Relaxed crystal structures

Zn4In2O7 (P63/mmc), relaxed in r2SCAN:
{"group": "P6_3/mmc", "cell": {"a": 3.388, "c": 33.008}, "sites": [["Zn", "4e", 0, 0, 0.1665], ["Zn", "4f", "1/3", "2/3", 0.0906], ["In", "2a", 0, 0, 0], ["In", "2c", "1/3", "2/3", 0.25], ["O", "2b", 0, 0, 0.25], ["O", "4e", 0, 0, 0.1071], ["O", "4f", "1/3", "2/3", 0.0314], ["O", "4f", "1/3", "2/3", 0.1836]]}

Cd4Ga2O7 (P63/mmc), relaxed in r2SCAN:
{"group": "P6_3/mmc", "cell": {"a": 3.361, "c": 36.229}, "sites": [["Cd", "4e", 0, 0, 0.1714], ["Cd", "4f", "1/3", "2/3", 0.0854], ["Ga", "2a", 0, 0, 0], ["Ga", "2c", "1/3", "2/3", 0.25], ["O", "2b", 0, 0, 0.25], ["O", "4e", 0, 0, 0.1112], ["O", "4f", "1/3", "2/3", 0.0247], ["O", "4f", "1/3", "2/3", 0.1963]]}

Zn4Ga2O7 (P63/mmc), relaxed in r2SCAN:
{"group": "P6_3/mmc", "cell": {"a": 3.191, "c": 32.911}, "sites": [["Zn", "4e", 0, 0, 0.1688], ["Zn", "4f", "1/3", "2/3", 0.0885], ["Ga", "2a", 0, 0, 0], ["Ga", "2c", "1/3", "2/3", 0.25], ["O", "2b", 0, 0, 0.25], ["O", "4e", 0, 0, 0.109], ["O", "4f", "1/3", "2/3", 0.0287], ["O", "4f", "1/3", "2/3", 0.1893]]}

Cd4In2O7 (P63/mmc), relaxed in r2SCAN:
{"group": "P6_3/mmc", "cell": {"a": 3.561, "c": 35.915}, "sites": [["Cd", "4e", 0, 0, 0.1698], ["Cd", "4f", "1/3", "2/3", 0.088], ["In", "2a", 0, 0, 0], ["In", "2c", "1/3", "2/3", 0.25], ["O", "2b", 0, 0, 0.25], ["O", "4e", 0, 0, 0.1088], ["O", "4f", "1/3", "2/3", 0.027], ["O", "4f", "1/3", "2/3", 0.1902]]}

Hg4In2O7 (P63/mmc), relaxed in r2SCAN:
{"group": "P6_3/mmc", "cell": {"a": 3.574, "c": 37.477}, "sites": [["Hg", "4e", 0, 0, 0.1689], ["Hg", "4f", "1/3", "2/3", 0.0853], ["In", "2a", 0, 0, 0], ["In", "2c", "1/3", "2/3", 0.25], ["O", "2b", 0, 0, 0.25], ["O", "4e", 0, 0, 0.1093], ["O", "4f", "1/3", "2/3", 0.0254], ["O", "4f", "1/3", "2/3", 0.1924]]}

Zn4Al2O7 (P63/mmc), relaxed in r2SCAN:
{"group": "P6_3/mmc", "cell": {"a": 3.118, "c": 32.874}, "sites": [["Zn", "4e", 0, 0, 0.1694], ["Zn", "4f", "1/3", "2/3", 0.0875], ["Al", "2a", 0, 0, 0], ["Al", "2c", "1/3", "2/3", 0.25], ["O", "2b", 0, 0, 0.25], ["O", "4e", 0, 0, 0.1097], ["O", "4f", "1/3", "2/3", 0.0276], ["O", "4f", "1/3", "2/3", 0.1918]]}
